Relaxed surfaces of PtSi2 (Fm-3m)

Miller indices refer to the conventional cell with roughly a = 5.8 Å. A slab's termination, or an adsorbate's site, needn't be the most stable one. Unless it was free, the lattice is the bulk crystal's, which may come from another functional.

A (110) slab (8 Pt and 16 Si atoms), relaxed in RPBE:
24
Lattice="4.1291 0 0 0 11.6789 0 0 0 22.4782" pbc="T T F"
Si 2.065 4.47 7.3
Si 2.065 7.209 7.3
Pt 0 5.839 7.391
Si 0 1.245 9.135
Si 0 10.434 9.135
Pt 2.065 2.747 9.214
Si 0 4.203 9.173
Si 0 7.476 9.173
Pt 2.065 8.932 9.214
Pt 0 5.839 11.051
Si 2.065 4.394 11.175
Si 2.065 7.285 11.175
Si 2.065 1.446 11.303
Si 2.065 10.233 11.303
Pt 0 0 11.427
Si 0 1.637 13.306
Pt 2.065 3.092 13.265
Si 0 4.594 13.343
Si 0 7.085 13.343
Pt 2.065 8.587 13.265
Si 0 10.042 13.306
Pt 0 0 15.087
Si 2.065 1.369 15.179
Si 2.065 10.31 15.179

A (110) slab with H added as an adsorbate (1 H, 16 Pt and 32 Si atoms), relaxed in RPBE with the first 30 atoms held:
49
Lattice="8.2582 0 0 0 11.6789 0 0 0 22.4782" pbc="T T F"
Si 2.065 4.47 6.05
Si 6.194 4.47 6.05
Si 2.065 7.209 6.05
Si 6.194 7.209 6.05
Pt 0 5.839 6.141
Pt 4.129 5.839 6.141
Si 0 1.245 7.885
Si 4.129 1.245 7.885
Si 0 4.203 7.923
Si 4.129 4.203 7.923
Si 0 7.476 7.923
Si 4.129 7.476 7.923
Si 0 10.434 7.885
Si 4.129 10.434 7.885
Pt 2.065 2.747 7.964
Pt 6.194 2.747 7.964
Pt 2.065 8.932 7.964
Pt 6.194 8.932 7.964
Pt 0 5.839 9.801
Pt 4.129 5.839 9.801
Si 2.065 4.394 9.925
Si 6.194 4.394 9.925
Si 2.065 7.285 9.925
Si 6.194 7.285 9.925
Si 2.065 1.446 10.053
Si 6.194 1.446 10.053
Si 2.065 10.233 10.053
Si 6.194 10.233 10.053
Pt 0 0 10.177
Pt 4.129 0 10.177
Si 0.001 1.675 12.014
Si 4.127 1.675 12.013
Pt 2.064 3.093 12.016
Pt 6.193 3.112 12.007
Pt 2.063 8.612 11.983
Pt 6.192 8.579 11.996
Si 0 4.604 12.094
Si 4.128 4.604 12.094
Si 0.002 7.091 12.096
Si 4.124 7.091 12.096
Si 4.133 10.025 12.081
Si 8.252 10.025 12.08
Pt 4.133 0.054 13.802
Pt 8.256 0.052 13.803
Si 2.065 1.374 13.949
Si 6.195 1.377 13.866
Si 2.065 10.31 13.925
Si 6.194 10.315 13.932
H 2.068 9.622 15.261

A (110) slab with CO added as an adsorbate (1 C, 1 O, 16 Pt and 32 Si atoms), relaxed in RPBE with the first 30 atoms held:
50
Lattice="8.2582 0 0 0 11.6789 0 0 0 22.4782" pbc="T T F"
Si 2.065 4.47 6.05
Si 6.194 4.47 6.05
Si 2.065 7.209 6.05
Si 6.194 7.209 6.05
Pt 0 5.839 6.141
Pt 4.129 5.839 6.141
Si 0 1.245 7.885
Si 4.129 1.245 7.885
Si 0 4.203 7.923
Si 4.129 4.203 7.923
Si 0 7.476 7.923
Si 4.129 7.476 7.923
Si 0 10.434 7.885
Si 4.129 10.434 7.885
Pt 2.065 2.747 7.964
Pt 6.194 2.747 7.964
Pt 2.065 8.932 7.964
Pt 6.194 8.932 7.964
Pt 0 5.839 9.801
Pt 4.129 5.839 9.801
Si 2.065 4.394 9.925
Si 6.194 4.394 9.925
Si 2.065 7.285 9.925
Si 6.194 7.285 9.925
Si 2.065 1.446 10.053
Si 6.194 1.446 10.053
Si 2.065 10.233 10.053
Si 6.194 10.233 10.053
Pt 0 0 10.177
Pt 4.129 0 10.177
Si 4.129 1.632 12.017
Pt 2.06 3.067 12.017
Pt 6.198 3.067 12.017
Pt 2.06 8.613 12.017
Pt 6.198 8.613 12.017
Si 4.129 10.05 12.019
Si 0 4.584 12.071
Si 4.129 4.577 12.068
Si 0 7.097 12.07
Si 4.129 7.104 12.067
Si 0 1.513 12.173
Si 0 10.169 12.177
Pt 4.129 0.003 13.818
Si 2.107 1.412 13.93
Si 6.151 1.412 13.93
Si 2.107 10.266 13.934
Si 6.151 10.266 13.934
Pt 0 0.003 14.282
C 0 0.012 16.224
O 0.001 0.02 17.379

A (110) slab with CO added as an adsorbate (1 C, 1 O, 16 Pt and 32 Si atoms), relaxed in RPBE with the first 30 atoms held:
50
Lattice="8.2582 0 0 0 11.6789 0 0 0 22.4782" pbc="T T F"
Si 2.065 4.47 6.05
Si 6.194 4.47 6.05
Si 2.065 7.209 6.05
Si 6.194 7.209 6.05
Pt 0 5.839 6.141
Pt 4.129 5.839 6.141
Si 0 1.245 7.885
Si 4.129 1.245 7.885
Si 0 4.203 7.923
Si 4.129 4.203 7.923
Si 0 7.476 7.923
Si 4.129 7.476 7.923
Si 0 10.434 7.885
Si 4.129 10.434 7.885
Pt 2.065 2.747 7.964
Pt 6.194 2.747 7.964
Pt 2.065 8.932 7.964
Pt 6.194 8.932 7.964
Pt 0 5.839 9.801
Pt 4.129 5.839 9.801
Si 2.065 4.394 9.925
Si 6.194 4.394 9.925
Si 2.065 7.285 9.925
Si 6.194 7.285 9.925
Si 2.065 1.446 10.053
Si 6.194 1.446 10.053
Si 2.065 10.233 10.053
Si 6.194 10.233 10.053
Pt 0 0 10.177
Pt 4.129 0 10.177
Si 0 4.352 11.95
Si 0 7.327 11.949
Pt 2.091 2.995 11.985
Pt 6.166 2.995 11.985
Pt 2.09 8.683 11.985
Pt 6.166 8.683 11.985
Si -0.001 1.601 12.07
Si 4.128 1.588 12.069
Si 4.129 4.554 12.089
Si 4.129 7.125 12.088
Si 4.128 10.091 12.069
Si 8.257 10.078 12.07
C 8.255 5.84 13.256
Pt -0.001 0 13.875
Pt 4.128 0 13.898
Si 2.061 1.37 13.944
Si 6.195 1.369 13.944
Si 2.061 10.309 13.945
Si 6.195 10.31 13.944
O 8.25 5.84 14.458

A (110) slab (16 Pt and 32 Si atoms), relaxed in RPBE with the first 30 atoms held:
48
Lattice="8.2582 0 0 0 11.6789 0 0 0 22.4782" pbc="T T F"
Si 2.065 4.47 6.05
Si 6.194 4.47 6.05
Si 2.065 7.209 6.05
Si 6.194 7.209 6.05
Pt 0 5.839 6.141
Pt 4.129 5.839 6.141
Si 0 1.245 7.885
Si 4.129 1.245 7.885
Si 0 4.203 7.923
Si 4.129 4.203 7.923
Si 0 7.476 7.923
Si 4.129 7.476 7.923
Si 0 10.434 7.885
Si 4.129 10.434 7.885
Pt 2.065 2.747 7.964
Pt 6.194 2.747 7.964
Pt 2.065 8.932 7.964
Pt 6.194 8.932 7.964
Pt 0 5.839 9.801
Pt 4.129 5.839 9.801
Si 2.065 4.394 9.925
Si 6.194 4.394 9.925
Si 2.065 7.285 9.925
Si 6.194 7.285 9.925
Si 2.065 1.446 10.053
Si 6.194 1.446 10.053
Si 2.065 10.233 10.053
Si 6.194 10.233 10.053
Pt 0 0 10.177
Pt 4.129 0 10.177
Si 0 1.645 12.047
Si 4.129 1.648 12.046
Pt 2.063 3.095 12.012
Pt 6.195 3.095 12.012
Pt 2.063 8.585 12.012
Pt 6.195 8.585 12.012
Si 4.129 10.034 12.048
Si 0 4.596 12.089
Si 4.129 4.596 12.09
Si 0 7.084 12.088
Si 4.129 7.084 12.089
Si 0 10.037 12.05
Pt 0 0.003 13.831
Pt 4.129 0.003 13.826
Si 2.064 1.371 13.904
Si 6.194 1.371 13.904
Si 2.064 10.308 13.908
Si 6.194 10.308 13.908
